Relaxed structures from a DFT study of AlMe3 adsorbed on GaAs(100)-(2×2), ending in As dimers with one H each

They can include metastable forms and reference structures, such as a clean host or a free molecule. Learned potentials proposed many of the starting structures, and made any amorphous part.

A slab (AlAs40C3Ga32H17), relaxed in r2SCAN+rVV10 with the first 36 atoms held:
93
Lattice="11.2952 0 0 0 11.2952 0 0 0 35" pbc="T T F"
H 3.93 3.989 5
H 10.189 4.482 5
H 9.578 9.637 5
H 4.541 10.13 5
As 6.582 0.918 6.049
As 1.889 1.906 6.049
As 0.935 6.565 6.049
As 7.537 7.554 6.049
As 3.645 3.647 6.444
As 10.473 4.824 6.444
As 9.293 9.295 6.444
As 4.826 10.472 6.444
Ga 2.819 0.202 7.573
Ga 5.653 2.621 7.573
Ga 0.199 2.83 7.589
Ga 2.625 5.642 7.589
Ga 8.466 5.85 7.573
Ga 0.005 8.269 7.573
Ga 5.846 8.477 7.589
Ga 8.273 11.289 7.589
As 9.883 1.412 8.899
As 7.059 4.236 8.864
As 4.236 7.059 8.899
As 1.412 9.883 8.864
As 4.236 1.412 9.125
As 9.883 7.059 9.125
As 1.412 4.236 9.158
As 7.059 9.883 9.158
Ga 0 0 10.434
Ga 5.648 0 10.434
Ga 2.824 2.824 10.434
Ga 8.471 2.824 10.434
Ga 0 5.648 10.434
Ga 5.648 5.648 10.434
Ga 2.824 8.471 10.434
Ga 8.471 8.471 10.434
As 1.453 1.362 11.848
As 4.288 4.192 11.841
As 9.831 4.279 11.841
As 7.1 7.01 11.849
As 9.934 9.841 11.838
As 4.184 9.927 11.841
As 7.018 1.462 11.857
As 1.372 7.108 11.854
Ga 8.494 0.002 13.119
Ga 11.271 2.814 13.111
Ga 2.847 5.65 13.115
Ga 5.632 8.47 13.112
Ga 5.649 2.85 13.406
Ga 8.461 5.622 13.398
Ga 0.002 8.497 13.396
Ga 2.821 11.278 13.398
As 1.415 4.224 14.437
As 7.065 9.878 14.446
As 9.888 1.407 14.483
As 4.247 7.056 14.475
As 4.234 1.414 14.875
As 7.057 4.238 14.914
As 9.869 7.068 14.858
As 1.403 9.898 14.897
Ga 0.179 5.577 16.031
Ga 11.259 0.239 16.123
Ga 8.5 2.578 16.098
Ga 2.572 2.849 16.084
Ga 5.626 5.902 16.115
Ga 2.891 8.291 16.062
Ga 8.235 8.511 16.092
Ga 5.892 11.264 16.068
As 10.475 3.631 17.229
As 3.643 4.822 17.238
As 4.848 9.3 17.229
As 9.285 10.475 17.241
As 1.895 6.561 17.477
As 7.541 0.913 17.629
As 0.924 1.907 17.651
As 6.582 7.565 17.652
H 9.998 7.311 18.253
H 1.136 9.747 18.257
H 10.159 3.994 18.658
H 3.896 4.538 18.7
H 4.515 9.644 18.659
H 9.599 10.134 18.676
C 10.262 7.143 19.306
C 1.322 9.477 19.305
H 9.998 6.109 19.543
H 2.365 9.722 19.522
Al 0.859 7.589 19.708
H 9.588 7.78 19.892
H 0.707 10.158 19.906
H 1.611 5.582 21.157
C 1.778 6.664 21.175
H 2.86 6.826 21.158
H 1.424 7.018 22.15

A slab (AlAs40C3Ga32H17), relaxed in r2SCAN+rVV10 with the first 36 atoms held:
93
Lattice="11.2952 0 0 0 11.2952 0 0 0 35" pbc="T T F"
H 3.93 3.989 5
H 10.189 4.482 5
H 9.578 9.637 5
H 4.541 10.13 5
As 6.582 0.918 6.049
As 1.889 1.906 6.049
As 0.935 6.565 6.049
As 7.537 7.554 6.049
As 3.645 3.647 6.444
As 10.473 4.824 6.444
As 9.293 9.295 6.444
As 4.826 10.472 6.444
Ga 2.819 0.202 7.573
Ga 5.653 2.621 7.573
Ga 0.199 2.83 7.589
Ga 2.625 5.642 7.589
Ga 8.466 5.85 7.573
Ga 0.005 8.269 7.573
Ga 5.846 8.477 7.589
Ga 8.273 11.289 7.589
As 9.883 1.412 8.899
As 7.059 4.236 8.864
As 4.236 7.059 8.899
As 1.412 9.883 8.864
As 4.236 1.412 9.125
As 9.883 7.059 9.125
As 1.412 4.236 9.158
As 7.059 9.883 9.158
Ga 0 0 10.434
Ga 5.648 0 10.434
Ga 2.824 2.824 10.434
Ga 8.471 2.824 10.434
Ga 0 5.648 10.434
Ga 5.648 5.648 10.434
Ga 2.824 8.471 10.434
Ga 8.471 8.471 10.434
As 7.018 1.462 11.848
As 4.287 4.192 11.841
As 9.833 4.278 11.838
As 1.371 7.109 11.849
As 9.936 9.84 11.841
As 4.184 9.927 11.841
As 1.453 1.362 11.856
As 7.1 7.011 11.854
Ga 8.496 0.009 13.111
Ga 11.273 2.821 13.119
Ga 2.84 5.649 13.112
Ga 5.625 8.469 13.115
Ga 5.651 2.842 13.398
Ga 8.47 5.623 13.397
Ga 0.01 8.496 13.398
Ga 2.822 11.269 13.406
As 1.407 4.24 14.446
As 7.056 9.894 14.437
As 9.879 1.416 14.483
As 4.226 7.063 14.476
As 4.238 1.409 14.874
As 7.069 4.222 14.897
As 9.899 7.051 14.859
As 1.415 9.88 14.914
Ga 8.291 8.542 16.032
Ga 11.267 0.244 16.098
Ga 8.508 2.585 16.121
Ga 2.581 2.854 16.067
Ga 0.238 5.608 16.093
Ga 5.582 5.829 16.064
Ga 2.846 8.217 16.116
Ga 5.899 11.271 16.082
As 10.484 3.641 17.239
As 3.626 4.817 17.229
As 4.829 9.299 17.237
As 9.29 10.489 17.23
As 6.577 7.56 17.48
As 7.545 0.918 17.649
As 0.932 1.909 17.629
As 1.892 6.552 17.653
H 9.768 6.775 18.222
H 7.305 4.367 18.319
H 10.169 3.98 18.675
H 3.963 4.472 18.658
H 4.572 9.588 18.697
H 9.601 10.127 18.66
C 9.524 6.966 19.275
C 7.141 4.663 19.363
H 9.806 8.001 19.489
H 6.098 4.435 19.603
Al 7.633 6.553 19.715
H 10.198 6.331 19.863
H 7.757 3.989 19.97
H 6.932 8.61 21.114
H 5.668 7.383 21.179
C 6.752 7.532 21.171
H 7.12 7.206 22.15

A slab (AlAs40C3Ga32H17), relaxed in r2SCAN+rVV10 with the first 36 atoms held:
93
Lattice="11.2952 0 0 0 11.2952 0 0 0 35" pbc="T T F"
H 3.93 3.989 5
H 10.189 4.482 5
H 9.578 9.637 5
H 4.541 10.13 5
As 6.582 0.918 6.049
As 1.889 1.906 6.049
As 0.935 6.565 6.049
As 7.537 7.554 6.049
As 3.645 3.647 6.444
As 10.473 4.824 6.444
As 9.293 9.295 6.444
As 4.826 10.472 6.444
Ga 2.819 0.202 7.573
Ga 5.653 2.621 7.573
Ga 0.199 2.83 7.589
Ga 2.625 5.642 7.589
Ga 8.466 5.85 7.573
Ga 0.005 8.269 7.573
Ga 5.846 8.477 7.589
Ga 8.273 11.289 7.589
As 9.883 1.412 8.899
As 7.059 4.236 8.864
As 4.236 7.059 8.899
As 1.412 9.883 8.864
As 4.236 1.412 9.125
As 9.883 7.059 9.125
As 1.412 4.236 9.158
As 7.059 9.883 9.158
Ga 0 0 10.434
Ga 5.648 0 10.434
Ga 2.824 2.824 10.434
Ga 8.471 2.824 10.434
Ga 0 5.648 10.434
Ga 5.648 5.648 10.434
Ga 2.824 8.471 10.434
Ga 8.471 8.471 10.434
As 7.019 1.461 11.849
As 4.288 4.192 11.841
As 9.832 4.278 11.839
As 1.369 7.11 11.848
As 9.934 9.841 11.842
As 4.184 9.927 11.841
As 1.453 1.363 11.856
As 7.1 7.011 11.855
Ga 8.495 0.01 13.115
Ga 11.27 2.821 13.119
Ga 2.839 5.649 13.108
Ga 5.625 8.468 13.116
Ga 5.652 2.842 13.398
Ga 8.466 5.62 13.399
Ga 0.008 8.497 13.398
Ga 2.823 11.271 13.406
As 1.409 4.239 14.444
As 7.056 9.893 14.441
As 9.876 1.419 14.487
As 4.222 7.062 14.473
As 4.241 1.412 14.875
As 7.066 4.22 14.901
As 9.895 7.05 14.86
As 1.412 9.883 14.909
Ga 8.292 8.54 16.038
Ga 11.267 0.246 16.097
Ga 8.508 2.585 16.133
Ga 2.582 2.856 16.068
Ga 0.237 5.608 16.085
Ga 5.577 5.83 16.064
Ga 2.842 8.222 16.107
Ga 5.901 11.273 16.086
As 10.492 3.643 17.241
As 3.615 4.827 17.233
As 4.822 9.303 17.229
As 9.297 10.481 17.232
As 6.566 7.563 17.48
As 0.936 1.908 17.629
As 1.883 6.564 17.645
As 7.552 0.91 17.658
H 7.642 4.502 18.14
H 10.188 3.997 18.676
H 3.945 4.493 18.666
H 4.558 9.582 18.69
H 9.618 10.103 18.657
H 9.723 7.086 18.844
H 6.203 4.231 19.122
C 7.225 4.621 19.147
H 7.802 3.952 19.798
Al 7.361 6.501 19.784
C 9.215 7.192 19.811
H 9.274 8.246 20.096
H 9.822 6.638 20.537
H 5.009 6.894 20.782
C 6.032 7.146 21.079
H 6.072 8.23 21.218
H 6.187 6.698 22.067

A slab (AlAs40C3Ga32H17), relaxed in r2SCAN+rVV10 with the first 36 atoms held:
93
Lattice="11.2952 0 0 0 11.2952 0 0 0 35" pbc="T T F"
H 3.93 3.989 5
H 10.189 4.482 5
H 9.578 9.637 5
H 4.541 10.13 5
As 6.582 0.918 6.049
As 1.889 1.906 6.049
As 0.935 6.565 6.049
As 7.537 7.554 6.049
As 3.645 3.647 6.444
As 10.473 4.824 6.444
As 9.293 9.295 6.444
As 4.826 10.472 6.444
Ga 2.819 0.202 7.573
Ga 5.653 2.621 7.573
Ga 0.199 2.83 7.589
Ga 2.625 5.642 7.589
Ga 8.466 5.85 7.573
Ga 0.005 8.269 7.573
Ga 5.846 8.477 7.589
Ga 8.273 11.289 7.589
As 9.883 1.412 8.899
As 7.059 4.236 8.864
As 4.236 7.059 8.899
As 1.412 9.883 8.864
As 4.236 1.412 9.125
As 9.883 7.059 9.125
As 1.412 4.236 9.158
As 7.059 9.883 9.158
Ga 0 0 10.434
Ga 5.648 0 10.434
Ga 2.824 2.824 10.434
Ga 8.471 2.824 10.434
Ga 0 5.648 10.434
Ga 5.648 5.648 10.434
Ga 2.824 8.471 10.434
Ga 8.471 8.471 10.434
As 1.453 1.361 11.847
As 4.288 4.194 11.841
As 9.83 4.28 11.84
As 7.099 7.011 11.849
As 9.934 9.841 11.84
As 4.185 9.925 11.841
As 7.019 1.461 11.856
As 1.371 7.109 11.855
Ga 8.493 0.001 13.12
Ga 11.271 2.814 13.107
Ga 2.846 5.651 13.116
Ga 5.632 8.471 13.116
Ga 5.652 2.853 13.404
Ga 8.464 5.628 13.397
Ga 11.293 8.493 13.4
Ga 2.82 11.274 13.397
As 1.413 4.222 14.433
As 9.885 1.412 14.48
As 4.246 7.057 14.479
As 7.067 9.877 14.452
As 4.235 1.413 14.866
As 7.06 4.245 14.91
As 9.867 7.067 14.868
As 1.4 9.896 14.9
Ga 0.183 5.572 16.034
Ga 11.255 0.243 16.116
Ga 8.501 2.588 16.096
Ga 2.578 2.846 16.071
Ga 5.632 5.906 16.116
Ga 2.892 8.292 16.068
Ga 8.236 8.515 16.11
Ga 5.889 11.268 16.064
As 10.485 3.623 17.236
As 3.657 4.807 17.223
As 4.84 9.311 17.233
As 9.272 10.5 17.246
As 1.911 6.542 17.474
As 7.528 0.935 17.625
As 0.938 1.902 17.642
As 6.573 7.573 17.662
H 10.254 7.797 18.124
H 10.183 3.979 18.67
H 3.904 4.515 18.684
H 4.484 9.659 18.657
H 9.587 10.184 18.687
H 9.836 6.277 18.913
C 10.286 7.26 19.079
H 1.544 9.618 19.12
Al 0.845 7.209 19.802
H 9.619 7.802 19.759
C 1.654 8.999 20.02
H 2.721 8.957 20.257
H 1.088 4.745 20.559
H 1.174 9.553 20.834
C 1.358 5.72 20.978
H 2.432 5.697 21.183
H 0.856 5.789 21.95

The free adsorbate (AlC3H9), relaxed in r2SCAN+rVV10:
13
AlC3H9
Al 0.003 0.003 -0.003
C 0.653 1.742 -0.61
H 0.636 2.464 0.214
H 0.064 2.172 -1.422
H 1.695 1.696 -0.94
C 1.077 -1.074 1.223
H 0.573 -1.175 2.19
H 2.07 -0.665 1.417
H 1.205 -2.095 0.851
C -1.727 -0.665 -0.616
H -2.491 0.117 -0.629
H -1.65 -1.023 -1.65
H -2.11 -1.498 -0.023
